Relaxed point defects in GaTi3O12Tl9 (P21)

Each is one defect in a periodic cell, named by the atoms that it adds and removes. Nearby atoms may have rearranged, and its site needn't be the most stable one. Unless it was free, the lattice is the bulk crystal's, which may come from another functional.

Ti in place of one O atom (Ga4O47Ti13Tl36, charge -2, atomic moments summing to 1.2 μB), loosely relaxed in r2SCAN:
100
Lattice="7.6966 -10.1423 -0.0284 7.6966 10.1423 -0.0284 -0.092 0 12.8055" pbc="T T T"
Tl 7.769 -9.72 0.049
Tl 8.33 0.387 0.449
O 12.876 0.09 0.476
O 4.583 4.318 0.69
O 8.639 3.804 0.807
O 12.508 -2.902 0.861
O 5.029 -6.258 0.979
O 8.535 -6.131 0.962
O 4.767 -3.329 1.043
O 8.495 -3.003 1.152
O 8.84 6.953 1.167
Tl 2.757 2.477 1.312
Tl 10.696 2.422 1.444
Tl 6.51 2.795 1.362
Tl 2.906 -1.544 1.667
Tl 6.512 -1.822 1.879
Ga 8.704 5.278 1.943
Ti 4.748 5.636 1.874
Tl 10.443 -1.704 1.952
Tl 6.879 -7.643 2.112
Ti 4.808 -4.825 2.07
Ga 8.641 -4.625 2.05
Tl 7.018 8.304 2.064
O 6.672 5.427 2.337
O 10.579 -4.401 2.479
O 10.643 5.12 2.471
O 6.68 -4.597 2.612
O 4.787 5.035 3.847
O 8.625 4.945 3.874
O 8.676 -5.148 3.952
O 4.814 -5.215 4.098
Ti 6.699 4.998 4.33
Ti 10.6 -5.109 4.399
Ti 10.562 4.861 4.447
Ti 6.749 -5.168 4.531
Tl 4.786 1.804 4.588
Tl 8.593 1.799 4.597
Tl 8.694 -8.384 4.796
Tl 12.562 1.737 4.814
Tl 4.752 -2.27 5.013
Tl 8.629 -2.197 5.011
Tl 12.488 -2.124 4.976
Tl 8.739 7.911 4.958
O 2.933 3.381 5.232
O 6.674 3.388 5.202
O 10.531 3.237 5.256
O 6.804 -6.77 5.424
O 6.721 6.416 5.45
O 10.611 -3.779 5.609
O 10.529 6.237 5.622
O 6.76 -3.772 5.666
O 4.781 1.291 7.077
O 8.611 1.25 7.061
O 8.539 -8.869 7.252
O 12.623 1.243 7.32
O 4.8 -1.759 7.416
O 8.679 -1.765 7.426
O 12.382 -1.749 7.415
O 8.676 8.352 7.364
Tl 6.744 2.885 7.643
Tl 2.894 2.874 7.663
Tl 10.568 2.773 7.785
Tl 6.739 -7.242 7.865
Tl 6.694 6.76 7.96
Tl 10.568 -3.375 8.059
Tl 2.852 -3.344 8.098
Tl 6.723 -3.301 8.137
Ti 8.625 -0.154 8.226
Ti 4.783 -0.129 8.211
Ti 0.953 -0.226 8.303
Ti 12.515 -0.232 8.377
O 2.884 -0.066 8.689
O 6.711 -0.028 8.694
O 10.53 0.06 8.732
O 14.409 -0.362 8.822
O 4.791 0.034 10.22
O 1.076 -0.339 10.285
O 8.596 -0.255 10.258
O 12.322 -0.355 10.412
Ga 7.057 8.959 10.628
Ti 10.422 -0.024 10.732
Ga 6.679 0.057 10.67
Tl 4.967 2.89 10.694
Tl 8.958 -6.956 10.753
Ti 2.928 -0.008 10.78
Tl 8.641 3.342 11.061
Tl 6.556 6.18 11.078
Tl 4.947 -2.776 11.339
Tl 12.897 2.047 11.264
Tl 11.246 -4.463 11.37
Tl 8.441 -2.85 11.5
O 10.452 1.532 11.603
O 2.849 1.598 11.626
O 6.841 1.71 11.55
Tl 9.6 6.436 11.761
O 10.548 -1.412 12.016
O 3.033 -1.31 12.007
O 6.713 -1.196 12.068
Tl 6.665 -5.416 12.237
Ti 12.529 -1.305 12.261

Ti in place of one O atom (Ga4O47Ti13Tl36, charge -4), loosely relaxed in r2SCAN:
100
Lattice="7.6966 -10.1423 -0.0284 7.6966 10.1423 -0.0284 -0.092 0 12.8055" pbc="T T T"
Tl 8.453 0.144 0.513
O 4.827 -6.261 0.748
O 4.639 4.016 0.678
Tl 0.699 0.256 0.788
O 4.776 -3.324 0.925
O 8.632 3.555 0.917
O 12.495 -3.247 1.039
O 8.592 -6.381 1.149
O 8.623 -3.15 1.102
O 8.543 6.849 1.11
Tl 6.507 2.422 1.503
Tl 10.64 2.318 1.559
Tl 2.81 2.341 1.699
Tl 6.615 -1.988 1.846
Tl 10.586 -1.876 1.828
Tl 6.639 -7.711 1.938
Ti 4.771 -4.882 1.888
Tl 3.006 -1.902 1.876
Ga 8.606 5.124 1.885
Ti 4.752 5.289 1.934
Ga 8.635 -4.756 2.043
Tl 6.513 8.348 2.076
O 10.573 5.291 2.343
O 6.654 5.116 2.365
O 6.647 -4.702 2.461
O 10.578 -4.694 2.478
O 8.626 4.903 3.841
O 4.766 -5.306 3.896
O 8.611 -5.018 3.983
O 4.78 4.923 3.951
Ti 10.547 4.932 4.327
Ti 6.667 -5.128 4.429
Ti 10.567 -5.109 4.427
Ti 6.713 4.952 4.368
Tl 8.637 -8.308 4.746
Tl 4.783 1.819 4.796
Tl 8.581 1.845 4.772
Tl 12.456 1.824 4.842
Tl 8.619 8.034 4.808
Tl 12.433 -2.028 4.93
Tl 8.61 -2.166 5.017
Tl 4.755 -2.066 4.957
O 2.817 3.404 5.283
O 6.722 3.413 5.349
O 10.514 3.368 5.297
O 6.747 -6.699 5.356
O 2.872 -3.749 5.383
O 6.756 6.445 5.377
O 6.596 -3.7 5.53
O 10.591 -3.736 5.596
O 8.671 -8.735 7.149
O 8.389 8.548 7.227
O 4.883 -1.641 7.339
O 12.399 -1.404 7.331
O 4.542 1.325 7.339
O 8.546 1.45 7.286
O 12.466 1.58 7.364
O 8.567 -1.574 7.493
Tl 6.729 -7.038 7.81
Tl 10.436 3.132 7.772
Tl 2.921 3.196 7.751
Tl 6.58 6.942 7.83
Tl 2.696 -3.158 7.857
Tl 6.617 3.005 7.864
Tl 6.679 -3.207 8.056
Tl 10.584 -3.062 8.073
Ti 0.885 -0.054 8.21
Ti 4.695 -0.153 8.344
Ti 8.562 0.012 8.389
Ti 12.412 0.059 8.35
O 2.726 -0.429 8.78
O 10.498 0.069 8.812
O 6.617 0.034 8.878
O 14.436 0.078 8.863
Tl 8.846 -7.994 10.356
O 4.652 -0.213 10.352
O 12.373 -0.125 10.353
O 8.601 0.164 10.394
Tl 7.1 5.563 10.623
Tl 10.139 5.643 10.695
Ti 2.811 -0.273 10.782
Ga 14.198 -0.074 10.756
Ga 6.546 0.095 10.824
Ti 10.508 0.073 10.874
Tl 4.553 3.075 11.132
Tl 12.451 3.063 11.111
Tl 8.51 2.938 11.186
Tl 5.317 -3.303 11.311
O 6.905 8.337 11.285
Tl 8.582 -2.89 11.403
Tl 11.912 -3.545 11.456
O 2.286 -1.839 11.647
O 6.931 -8.78 11.822
O 10.601 1.596 11.839
O 6.478 1.712 11.75
Tl 7.605 -5.783 11.853
O 2.685 1.06 11.983
O 6.825 -1.256 12.076
O 10.341 -1.251 12.086
Ti 8.331 7.736 12.259

Ti in place of one O atom (Ga4O47Ti13Tl36, charge +5, atomic moments summing to 0.7 μB), loosely relaxed in r2SCAN:
100
Lattice="7.6966 -10.1423 -0.0284 7.6966 10.1423 -0.0284 -0.092 0 12.8055" pbc="T T T"
Tl 8.408 -0.043 0.401
Tl 0.87 0.627 0.594
O 5.062 4.192 0.737
O 8.604 4.078 0.847
O 8.447 -6.333 0.946
O 12.221 4.099 0.86
O 8.596 7.014 0.958
O 8.52 -3.256 1.054
O 4.709 -3.167 1.106
O 12.459 -3.075 1.114
Tl 10.455 2.321 1.342
Tl 6.692 2.407 1.402
Tl 2.993 2.753 1.474
Tl 6.398 -7.611 1.712
Ga 8.672 -4.829 2.045
Tl 10.464 -1.922 1.99
Ti 4.839 5.455 2.012
Ti 4.635 -4.703 2.114
Tl 6.69 -2.034 2.138
Tl 3.042 -1.725 2.155
Ga 8.598 5.403 2.159
Tl 6.514 8.392 2.203
O 10.615 -4.839 2.399
O 6.564 -4.735 2.48
O 6.719 5.718 2.6
O 10.465 5.703 2.63
O 8.616 -5.12 3.929
O 4.801 4.854 3.92
O 4.697 -5.253 4.02
O 8.587 4.732 3.977
Tl 8.612 -8.419 4.368
Ti 6.666 -5.228 4.439
Ti 10.568 -5.244 4.409
Tl 8.591 1.675 4.538
Ti 6.674 4.84 4.508
Ti 10.501 4.841 4.532
Tl 4.728 1.609 4.594
Tl 12.411 1.581 4.625
Tl 8.597 7.698 4.975
O 6.706 -6.915 5.102
Tl 8.619 -2.299 5.085
Tl 12.525 -2.321 5.121
Tl 4.671 -2.354 5.192
O 2.814 3.239 5.159
O 6.618 3.164 5.235
O 10.553 3.168 5.246
O 10.625 -3.914 5.619
O 6.635 -3.922 5.679
O 6.68 6.12 5.752
O 10.481 6.122 5.782
O 0.825 1.065 6.736
O 8.641 1.192 7.01
O 4.574 1.146 7.112
O 12.561 1.16 7.101
O 8.557 8.248 7.286
Tl 6.755 -7.293 7.493
O 8.583 -1.825 7.482
O 12.611 -1.817 7.497
Tl 2.713 2.832 7.535
O 4.588 -1.81 7.573
Tl 6.621 2.804 7.584
Tl 10.574 2.816 7.601
Ti 0.798 -0.23 7.946
Tl 6.711 -3.411 8.117
Tl 10.556 -3.4 8.079
Tl 2.716 -3.481 8.218
Ti 8.645 -0.149 8.179
Tl 6.725 6.665 8.189
Ti 4.794 -0.183 8.268
Ti 12.461 -0.196 8.256
O 10.572 -0.182 8.682
O 6.651 -0.087 8.686
O 14.592 -0.054 8.868
O 2.392 0.012 8.969
O 8.653 0.452 10.105
O 4.698 0.053 10.296
O 12.437 0.144 10.26
Tl 8.526 2.968 10.48
Ga 6.726 0.215 10.607
Ti 2.927 0.041 10.725
Ga 14.235 0.11 10.702
Ti 10.513 0.255 10.684
Tl 12.605 2.965 10.735
Tl 8.654 -6.923 10.772
Tl 4.68 3.073 10.91
Tl 8.746 -2.879 11.266
Tl 4.985 -2.648 11.313
Tl 12.178 -2.791 11.462
O 2.51 1.495 11.63
O 6.637 1.819 11.552
O 10.555 1.846 11.575
O 6.974 8.682 11.625
O 7.03 -8.558 11.653
O 2.375 -1.455 11.68
O 6.932 -1.284 11.676
O 10.331 -1.062 11.889
Tl 6.886 5.182 12.141
Tl 10.375 5.195 12.152
Ti 8.504 7.875 12.178
Tl 6.773 -4.968 12.486

Ti in place of one O atom (Ga4O47Ti13Tl36, charge -1, atomic moments summing to 0.4 μB), loosely relaxed in r2SCAN:
100
Lattice="7.6966 -10.1423 -0.0284 7.6966 10.1423 -0.0284 -0.092 0 12.8055" pbc="T T T"
Tl 8.324 0.416 0.445
O 12.815 -0.044 0.494
O 4.542 4.349 0.692
O 12.62 -2.893 0.754
O 8.664 3.851 0.766
O 5.131 -6.156 0.987
O 8.567 -6.034 1.129
O 4.735 -3.223 1.181
O 8.863 6.983 1.171
O 8.524 -2.847 1.325
Tl 2.728 2.494 1.253
Tl 10.787 2.474 1.312
Tl 6.565 2.869 1.386
Tl 2.938 -1.498 1.678
Ga 8.754 5.297 1.937
Ti 4.764 5.652 1.863
Tl 6.492 -1.697 1.967
Tl 7.077 8.373 2.045
Ti 4.859 -4.771 2.119
Tl 10.449 -1.583 2.104
Tl 6.908 -7.604 2.219
Ga 8.646 -4.5 2.16
O 6.676 5.438 2.316
O 10.639 -4.248 2.506
O 10.674 5.103 2.481
O 6.701 -4.474 2.702
O 4.806 4.968 3.799
O 8.627 4.965 3.86
O 8.72 -5.013 4.038
O 4.831 -5.196 4.136
Ti 6.71 5.001 4.324
Ti 10.651 -5.057 4.418
Ti 10.571 4.873 4.448
Ti 6.759 -5.104 4.589
Tl 4.779 1.837 4.559
Tl 8.609 1.801 4.591
Tl 12.565 1.777 4.833
Tl 8.706 -8.372 4.874
Tl 8.75 7.903 4.909
Tl 4.732 -2.239 5.028
Tl 8.616 -2.196 4.99
Tl 12.524 -2.067 4.99
O 2.938 3.437 5.249
O 6.699 3.397 5.189
O 10.524 3.256 5.259
O 6.85 -6.721 5.451
O 6.7 6.402 5.473
O 10.738 -3.728 5.623
O 10.513 6.268 5.61
O 6.74 -3.72 5.735
O 8.587 1.275 7.048
O 4.797 1.294 7.051
O 8.462 -8.858 7.309
O 12.677 1.205 7.348
O 8.671 8.385 7.29
O 12.405 -1.78 7.427
O 4.722 -1.737 7.421
O 8.699 -1.729 7.354
Tl 2.929 2.85 7.645
Tl 6.73 2.867 7.623
Tl 6.724 -7.174 7.83
Tl 10.575 2.769 7.784
Tl 6.707 6.769 7.918
Tl 10.531 -3.369 8.039
Tl 2.84 -3.346 8.086
Tl 6.725 -3.217 8.186
Ti 4.743 -0.116 8.21
Ti 8.613 -0.145 8.189
Ti 0.944 -0.258 8.315
Ti 12.525 -0.266 8.391
O 6.696 -0.033 8.675
O 2.862 0.072 8.69
O 10.534 0.12 8.707
O 14.409 -0.406 8.91
O 1.17 -0.806 10.218
O 8.592 -0.424 10.197
O 4.778 -0.1 10.231
O 12.258 -0.531 10.417
Tl 8.953 -7.148 10.451
Ga 6.68 -0.063 10.65
Ti 10.369 -0.059 10.67
Tl 4.966 2.721 10.714
Ga 7.038 8.955 10.711
Ti 2.917 -0.155 10.799
Tl 12.796 2.172 10.782
Tl 8.597 3.344 11.003
Tl 6.428 6.096 11.058
Tl 11.093 -4.696 11.25
Tl 4.982 -2.949 11.516
O 10.373 1.523 11.466
O 6.902 1.605 11.488
O 2.704 1.442 11.614
Tl 8.45 -2.918 11.707
Tl 9.528 6.495 11.742
O 3.1 -1.4 12.08
O 6.733 -1.272 12.079
O 10.511 -1.345 12.094
Tl 6.88 -5.704 12.227
Ti 12.392 -1.397 12.29
Tl 7.43 -9.431 12.66

Ti in place of one O atom (Ga4O47Ti13Tl36, charge -3, atomic moments summing to 1.3 μB), loosely relaxed in r2SCAN:
100
Lattice="7.6966 -10.1423 -0.0284 7.6966 10.1423 -0.0284 -0.092 0 12.8055" pbc="T T T"
Tl 0.317 0.342 0.236
Tl 8.497 0.259 0.475
O 13.103 -0.316 0.573
O 4.889 -5.977 0.667
O 4.642 4.182 0.674
O 12.456 -3.01 0.825
O 8.679 3.841 0.797
O 8.721 -6.153 0.878
O 4.749 -3.095 1.221
O 8.54 -2.969 1.247
O 8.835 7.037 1.248
Tl 2.868 2.404 1.316
Tl 10.754 2.489 1.301
Tl 6.623 2.658 1.334
Tl 6.736 -7.433 1.653
Tl 2.873 -1.422 1.842
Ga 8.727 5.319 1.931
Ti 4.766 5.492 1.85
Ti 4.811 -4.734 1.981
Ga 8.666 -4.673 1.994
Tl 6.59 -1.766 2.069
Tl 10.483 -1.774 2.148
Tl 6.914 8.267 2.244
O 6.674 5.442 2.326
O 10.656 5.16 2.44
O 6.706 -4.693 2.498
O 10.621 -4.45 2.451
O 4.793 4.815 3.778
O 8.696 -5.179 3.896
O 8.645 4.946 3.86
O 4.838 -5.183 4.011
Ti 6.709 4.932 4.293
Ti 10.612 -5.194 4.367
Ti 10.601 4.851 4.405
Ti 6.758 -5.199 4.45
Tl 8.64 1.75 4.631
Tl 4.806 1.778 4.612
Tl 8.656 -8.398 4.694
Tl 12.607 1.695 4.688
Tl 8.777 7.824 4.991
Tl 4.773 -2.273 5.094
Tl 8.651 -2.234 5.083
Tl 12.475 -2.141 5.055
O 10.59 3.217 5.186
O 2.891 3.321 5.227
O 6.745 3.327 5.184
O 6.789 -6.818 5.282
O 6.646 6.334 5.413
O 10.665 -3.851 5.564
O 6.785 -3.83 5.638
O 10.586 6.198 5.623
O 4.895 1.303 7.098
O 8.641 1.293 7.131
O 8.496 -8.956 7.213
O 12.705 1.078 7.254
O 8.9 8.313 7.383
O 12.334 -1.86 7.486
O 4.812 -1.724 7.517
O 8.706 -1.701 7.488
Tl 6.761 2.928 7.641
Tl 2.834 2.799 7.735
Tl 6.751 -7.289 7.79
Tl 10.725 2.715 7.759
Tl 10.52 -3.467 8.031
Tl 6.788 6.742 7.967
Tl 2.963 -3.398 8.146
Tl 6.761 -3.286 8.148
Ti 1.043 -0.274 8.305
Ti 4.826 -0.069 8.28
Ti 8.668 -0.094 8.308
Ti 12.539 -0.321 8.394
O 2.932 0.136 8.695
O 14.459 -0.522 8.812
O 6.754 -0.001 8.796
O 10.608 0.153 8.772
O 1.197 -0.557 10.255
O 8.672 -0.103 10.331
O 4.806 0.141 10.293
O 12.314 -0.638 10.457
Ga 7.065 9.09 10.703
Ti 2.935 0.116 10.833
Ti 10.508 0.121 10.755
Ga 6.713 0.185 10.75
Tl 4.876 3.041 10.83
Tl 13.766 1.818 10.972
Tl 11.949 4.297 11.025
Tl 11.069 -4.261 11.117
Tl 8.566 3.516 11.101
Tl 6.434 6.212 11.129
Tl 8.683 -6.48 11.235
O 10.625 1.713 11.493
Tl 4.891 -2.661 11.578
O 2.675 1.731 11.571
O 6.87 1.838 11.621
Tl 8.131 -3.095 11.675
Tl 9.406 6.789 11.723
O 6.747 -1.092 12.125
O 3.094 -1.052 12.199
O 10.515 -1.145 12.223
Ti 12.364 -1.521 12.332

Ti in place of one Ga atom (Ga3O48Ti13Tl36, charge +1), loosely relaxed in r2SCAN:
100
Lattice="7.6966 -10.1423 -0.0284 7.6966 10.1423 -0.0284 -0.092 0 12.8055" pbc="T T T"
Tl 0.76 0.055 0.407
Tl 8.582 0.054 0.459
O 4.867 -6.175 0.842
O 4.864 3.938 0.839
O 8.445 3.795 0.939
O 8.421 -6.357 0.964
O 8.578 -3.297 1.048
O 4.765 -3.266 1.084
O 12.48 -3.292 1.058
O 8.558 6.849 1.062
Tl 2.805 2.435 1.366
Tl 10.534 2.49 1.35
Tl 6.552 -7.905 1.484
Tl 6.587 2.279 1.548
Tl 2.833 -1.971 1.918
Tl 10.562 -2.031 1.922
Ti 4.744 -4.838 2.041
Ti 4.745 5.278 2.039
Tl 6.692 8.109 2.041
Ga 8.636 -4.874 2.076
Tl 6.702 -2.049 2.06
Ga 8.638 5.271 2.076
O 10.562 -4.815 2.491
O 10.562 5.318 2.488
O 6.634 -4.66 2.561
O 6.635 5.425 2.553
O 4.757 -5.347 4.003
O 8.608 -5.248 3.975
O 4.752 4.788 4.005
O 8.612 4.891 3.977
Ti 6.681 -5.283 4.488
Ti 10.535 -5.3 4.473
Ti 10.54 4.844 4.471
Ti 6.681 4.853 4.484
Tl 8.605 -8.494 4.578
Tl 4.728 1.657 4.607
Tl 8.616 1.656 4.565
Tl 12.443 1.652 4.591
Tl 4.762 -2.319 5.094
Tl 8.616 -2.339 5.1
Tl 12.465 -2.318 5.082
Tl 8.608 7.806 5.107
O 6.716 -6.952 5.235
O 6.716 3.181 5.23
O 2.796 3.199 5.285
O 10.501 3.201 5.258
O 10.561 6.202 5.649
O 6.666 -3.954 5.694
O 10.562 -3.944 5.653
O 6.664 6.183 5.693
O 8.643 1.115 7.031
O 0.942 1.115 7.089
O 4.731 1.13 7.082
O 12.431 1.13 7.075
O 4.799 -1.878 7.48
O 8.59 -1.891 7.5
O 12.494 -1.87 7.47
O 8.585 8.258 7.514
Tl 6.689 -7.407 7.63
Tl 6.691 2.745 7.618
Tl 10.532 2.757 7.631
Tl 2.836 2.758 7.658
Tl 10.564 -3.427 8.124
Tl 2.86 -3.423 8.15
Tl 6.693 -3.442 8.152
Ti 4.753 -0.233 8.247
Ti 8.624 -0.219 8.229
Tl 6.692 6.722 8.17
Ti 0.921 -0.218 8.291
Ti 12.457 -0.228 8.25
O 10.539 -0.272 8.74
O 6.688 -0.174 8.696
O 14.384 -0.171 8.749
O 2.854 -0.281 8.771
O 12.422 0.249 10.242
O 4.766 0.252 10.234
O 0.975 0.379 10.222
O 8.63 0.375 10.158
Ti 6.679 0.213 10.645
Ga 14.358 0.196 10.644
Tl 8.603 -7.11 10.719
Ti 2.849 0.218 10.728
Ti 10.549 0.218 10.698
Tl 8.675 3.127 10.741
Tl 12.466 3.072 10.846
Tl 4.693 3.174 10.899
Tl 8.821 -2.893 11.316
Tl 8.735 7.325 11.274
Tl 4.699 -2.694 11.436
Tl 12.493 -2.615 11.387
O 6.735 -8.368 11.683
O 6.861 -1.216 11.738
O 6.74 1.74 11.656
O 2.851 1.791 11.673
O 10.479 1.783 11.651
O 6.867 8.855 11.784
O 2.75 -1.112 11.927
O 10.402 -1.102 11.909
Tl 6.818 -5.043 12.381
Tl 6.82 5.166 12.396

Ti in place of one Tl atom (Ga4O48Ti13Tl35, charge +3), loosely relaxed in r2SCAN:
100
Lattice="7.6966 -10.1423 -0.0284 7.6966 10.1423 -0.0284 -0.092 0 12.8055" pbc="T T T"
Tl 8.434 0.159 0.386
O 4.885 4.093 0.701
O 12.178 4.146 0.847
O 8.736 4.207 0.806
O 8.4 -6.423 0.876
O 8.473 7.222 0.929
O 8.495 -3.363 0.981
O 4.732 -3.122 1.11
O 12.419 -3.144 1.062
Tl 2.837 2.399 1.215
Tl 6.72 -8.103 1.418
Tl 6.719 2.594 1.435
Tl 10.499 2.435 1.457
Tl 10.391 -1.992 1.908
Ga 8.629 -4.932 2.001
Tl 6.735 -2.012 2.003
Ti 4.756 5.373 1.959
Ti 4.644 -4.677 2.104
Tl 3.037 -1.652 2.086
Tl 14.079 -1.63 2.137
Ga 8.606 5.547 2.1
O 10.553 -4.851 2.393
O 6.552 -4.728 2.477
O 6.68 5.574 2.475
O 10.469 5.845 2.61
O 8.573 -5.233 3.894
O 4.76 4.864 3.904
O 8.593 4.882 3.938
O 4.665 -5.229 4.013
Ti 10.526 -5.275 4.382
Ti 6.641 -5.213 4.428
Ti 6.667 4.922 4.443
Tl 8.564 -8.383 4.499
Ti 10.469 4.953 4.537
Tl 4.78 1.701 4.63
Tl 12.395 1.704 4.633
Tl 8.597 1.72 4.712
Tl 8.588 7.867 5.034
Tl 12.402 -2.302 5.053
Tl 8.598 -2.23 5.118
O 6.653 -6.871 5.187
Tl 4.705 -2.265 5.152
O 2.798 3.227 5.208
O 6.669 3.277 5.247
O 10.495 3.292 5.317
O 6.654 -3.874 5.629
O 10.526 -3.923 5.562
O 6.662 6.271 5.61
O 10.47 6.251 5.756
O 8.481 -8.963 6.934
O 12.514 1.138 7.103
O 4.726 1.254 7.124
O 8.701 1.306 7.239
O 12.286 -1.841 7.399
O 8.75 8.363 7.364
Tl 6.685 -7.272 7.549
O 4.756 -1.734 7.521
O 8.591 -1.71 7.564
Tl 2.781 2.831 7.597
Tl 6.635 2.905 7.625
Tl 10.646 2.874 7.676
Tl 10.478 -3.424 8.048
Tl 6.69 -3.319 8.12
Tl 2.792 -3.334 8.222
Ti 12.471 -0.253 8.229
Ti 0.872 -0.148 8.155
Tl 6.721 6.859 8.181
Ti 4.742 -0.113 8.298
Ti 8.638 -0.085 8.372
O 14.386 -0.488 8.624
O 2.765 0.021 8.738
O 6.664 0.021 8.839
O 10.62 -0.123 8.862
O 0.781 0.499 10.143
O 4.617 0.004 10.349
O 8.701 0.342 10.338
O 12.652 0.106 10.381
Tl 8.622 -7.064 10.649
Ga 14.497 -0.359 10.557
Tl 8.529 2.896 10.559
Ga 6.562 0.222 10.731
Ti 2.722 0.25 10.675
Ti 10.613 0.183 10.799
Tl 12.679 2.677 10.786
Tl 4.781 3.264 10.89
O 7.382 7.956 10.945
Tl 8.599 -2.791 11.277
Tl 4.816 -2.494 11.328
Tl 12.016 -2.981 11.444
O 2.83 1.856 11.483
O 10.653 1.814 11.64
O 6.636 1.834 11.653
O 6.834 -1.231 11.865
O 2.382 -1.124 11.904
O 10.443 -1.154 11.984
Tl 10.414 5.212 12.11
Tl 6.966 5.401 12.099
Tl 6.664 -5.013 12.443
Ti 8.345 8.512 12.379
O 14.978 -0.166 12.578

Ti in place of one Tl atom (Ga4O48Ti13Tl35, charge +2, atomic moments summing to 0.4 μB), loosely relaxed in r2SCAN:
100
Lattice="7.6966 -10.1423 -0.0284 7.6966 10.1423 -0.0284 -0.092 0 12.8055" pbc="T T T"
Tl 8.462 0.133 0.433
O 4.9 4.169 0.703
O 8.697 4.224 0.805
O 8.446 -6.354 0.905
O 4.485 -5.914 0.851
O 8.476 7.224 0.91
O 8.529 -3.277 1.038
Tl 6.613 -8.11 1.094
O 12.427 -3.077 1.078
O 4.724 -3.038 1.135
Tl 2.784 2.448 1.203
Tl 10.51 2.482 1.405
Tl 6.679 2.586 1.365
Ga 8.639 -4.871 2.024
Tl 10.425 -1.952 1.967
Ti 4.765 5.432 1.972
Ti 4.647 -4.62 2.097
Tl 6.75 -2.002 2.091
Tl 3.019 -1.597 2.087
Ga 8.596 5.566 2.091
Tl 14.112 -1.617 2.168
O 10.564 -4.75 2.431
O 6.565 -4.618 2.503
O 6.672 5.673 2.506
O 10.47 5.869 2.607
O 8.581 -5.254 3.906
O 4.773 4.85 3.9
O 8.583 4.916 3.927
O 4.67 -5.248 3.979
Tl 8.551 -8.38 4.428
Ti 10.537 -5.275 4.392
Ti 6.64 -5.229 4.426
Ti 6.669 4.924 4.448
Ti 10.475 4.947 4.506
Tl 4.78 1.695 4.587
Tl 8.591 1.7 4.629
Tl 12.393 1.694 4.553
Tl 12.421 -2.305 5.124
Tl 8.588 7.848 5.096
O 6.63 -6.9 5.166
Tl 4.696 -2.281 5.198
Tl 8.606 -2.252 5.203
O 2.832 3.212 5.184
O 6.687 3.262 5.23
O 10.474 3.263 5.222
O 10.538 -3.953 5.604
O 6.643 -3.907 5.642
O 6.651 6.247 5.642
O 10.502 6.215 5.765
O 0.844 1.104 6.939
O 12.465 1.067 7.069
O 4.73 1.173 7.111
O 8.66 1.17 7.149
O 8.694 8.281 7.44
Tl 6.652 -7.4 7.538
O 12.337 -1.915 7.484
O 4.758 -1.804 7.566
O 8.593 -1.81 7.63
Tl 2.779 2.766 7.569
Tl 6.658 2.817 7.609
Tl 10.597 2.802 7.608
Tl 10.491 -3.497 8.097
Tl 6.673 -3.402 8.151
Ti 0.888 -0.187 8.173
Tl 6.729 6.786 8.239
Tl 2.802 -3.386 8.255
Ti 12.458 -0.283 8.255
Ti 4.744 -0.161 8.317
Ti 8.631 -0.143 8.363
O 14.385 -0.383 8.626
O 2.78 -0.073 8.762
O 6.668 -0.044 8.849
O 10.599 -0.159 8.86
O 0.81 0.503 10.146
O 8.698 0.422 10.31
O 12.615 0.003 10.387
O 4.635 0.101 10.354
Tl 8.544 -7.079 10.611
Ga 14.498 -0.308 10.571
Tl 8.581 2.913 10.55
Ti 2.732 0.27 10.702
Ga 6.593 0.268 10.731
Ti 10.624 0.207 10.803
Tl 12.618 2.924 10.764
Tl 4.736 3.259 10.848
O 7.451 7.961 10.861
Tl 8.607 -2.796 11.345
Tl 4.875 -2.467 11.405
Tl 12.062 -2.855 11.454
O 2.79 1.882 11.506
O 6.643 1.898 11.632
O 10.661 1.806 11.68
O 6.853 -1.182 11.872
O 2.403 -1.087 11.944
O 10.386 -1.115 12.001
Tl 10.383 5.325 12.057
Tl 6.937 5.366 12.074
Ti 8.358 8.48 12.332
Tl 6.711 -5.074 12.425
O 14.936 -0.225 12.536
